Relaxed structures: In0.75Ga0.25As/AlAs0.375Sb0.625 on In0.25Al0.75As(001)

Each layer is strained to the substrate's lattice, and an alloy is one quasirandom cell.

Bulk AlAs0.375Sb0.625, strained in its (001) plane (AlAs0.375Sb0.625), relaxed in r2SCAN+rVV10:
{"group": "Pm", "cell": {"a": 8.161, "b": 8.161, "c": 12.334, "beta": 90.0}, "sites": [["Al", "1a", 0.2521, 0, 0.3117], ["Al", "1a", 0.2639, 0, 0.8186], ["Al", "1a", 0.7344, 0, 0.8215], ["Al", "1a", 0.7501, 0, 0.3263], ["Al", "1b", 0.2498, 0.5, 0.8083], ["Al", "1b", 0.2626, 0.5, 0.3035], ["Al", "1b", 0.7348, 0.5, 0.318], ["Al", "1b", 0.7502, 0.5, 0.8116], ["Al", "2c", 0.0016, 0.2347, 0.5549], ["Al", "2c", 0.0142, 0.2495, 0.0747], ["Al", "2c", 0.4879, 0.2366, 0.0651], ["Al", "2c", 0.4974, 0.2496, 0.546], ["As", "1a", 0.006, 0, 0.4315], ["As", "1a", 0.4955, 0, 0.4326], ["As", "1a", 0.4956, 0, 0.943], ["As", "1b", 0.4927, 0.5, 0.4329], ["As", "2c", 0.256, 0.2459, 0.1927], ["Sb", "1a", 0.0025, 0, 0.9419], ["Sb", "1b", 0.0036, 0.5, 0.9425], ["Sb", "1b", 0.0042, 0.5, 0.4333], ["Sb", "1b", 0.4966, 0.5, 0.942], ["Sb", "2c", 0.2542, 0.2447, 0.683], ["Sb", "2c", 0.745, 0.2449, 0.6827], ["Sb", "2c", 0.7463, 0.2457, 0.1915]]}

A superlattice of the two layers (24 Al, 35 As, 5 Ga, 19 In and 13 Sb atoms), relaxed in r2SCAN:
96
Lattice="8.1614 0 0 0 8.1614 0 0 0 37.0711" pbc="T T T"
Ga 4.043 4.073 0.627
In 4.045 8.16 0.612
In 0.037 0.065 0.738
In 0.034 4.024 0.74
As 5.983 4.072 2.137
As 6.076 0.01 2.231
As 2.18 4.081 2.22
As 2.09 8.16 2.315
In 6.027 2.063 3.815
In 6.055 6.099 3.8
In 2.132 2.063 3.868
In 2.117 6.097 3.892
As 8.145 2.055 5.315
As 8.133 6.112 5.359
As 4.097 2.044 5.579
As 4.127 6.12 5.588
In 8.13 0.024 6.943
In 8.131 4.062 6.945
Ga 4.105 0.014 6.98
Ga 4.106 4.07 6.977
As 2.13 4.082 8.396
As 2.136 8.16 8.417
As 6.016 0.096 8.515
As 6.027 3.992 8.493
In 2.092 2.054 10.018
Ga 6.054 2.061 10.007
In 2.109 6.106 10.021
In 6.065 6.111 10.012
As 8.05 2.042 11.428
As -0.001 6.128 11.525
As 4.18 2.128 11.605
As 4.096 6.028 11.709
In 8.121 0.028 13.094
Ga 4.122 4.054 13.147
In 8.128 4.06 13.088
In 4.121 0.025 13.162
As 2.124 4.055 14.565
As 2.019 0.016 14.671
As 6.046 4.078 14.677
As 6.145 8.159 14.787
In 2.037 2.066 16.241
In 2.058 6.089 16.21
In 6.127 2.067 16.35
In 6.113 6.09 16.358
As 4.03 2.045 17.905
As 0.054 2.06 17.934
As 0.067 6.098 17.911
As 4.022 6.113 17.933
Al 3.973 0.017 19.282
Al 0.121 4.086 19.323
Al 3.973 4.06 19.295
Al 0.12 8.153 19.284
As 2.054 0.014 20.812
Sb 6.12 0.013 20.786
As 2.061 4.064 20.832
Sb 6.113 4.065 20.804
Al 2.112 6.124 22.207
Al 2.05 2.036 22.272
Al 6.124 2.035 22.439
Al 6.02 6.124 22.383
As 0.044 2.038 23.76
As 4.046 2.037 23.763
Sb 0.032 6.122 23.833
As 4.021 6.122 23.775
Al 4.061 0.004 25.175
Al 4.061 4.075 25.176
Al 0.013 0.138 25.303
Al 0.013 3.942 25.302
Sb 2.081 0.047 26.875
Sb 6.078 0.044 26.871
Sb 2.079 4.033 26.88
Sb 6.079 4.036 26.876
Al 2.038 6.125 28.426
Al 6.129 6.124 28.464
Al 2.152 2.036 28.559
Al 5.993 2.036 28.59
Sb 0.018 2.027 30.085
As 4.046 2.036 30.086
Sb 0.031 6.135 30.093
Sb 4.058 6.124 30.073
Al 3.989 0.111 31.6
Al 3.991 3.969 31.585
Al 0.119 4.076 31.706
Al 0.112 0.006 31.756
Sb 6.096 4.037 33.149
As 2.112 0.04 33.192
Sb 6.07 0.043 33.201
As 2.096 4.04 33.151
Al 2.175 6.1 34.528
Al 2.068 2.062 34.66
Al 5.957 6.097 34.729
Al 6.12 2.066 34.861
Sb 0.038 6.124 36.048
As 0.064 2.046 36.111
As 4.039 2.137 36.173
As 4.007 6.019 36.172
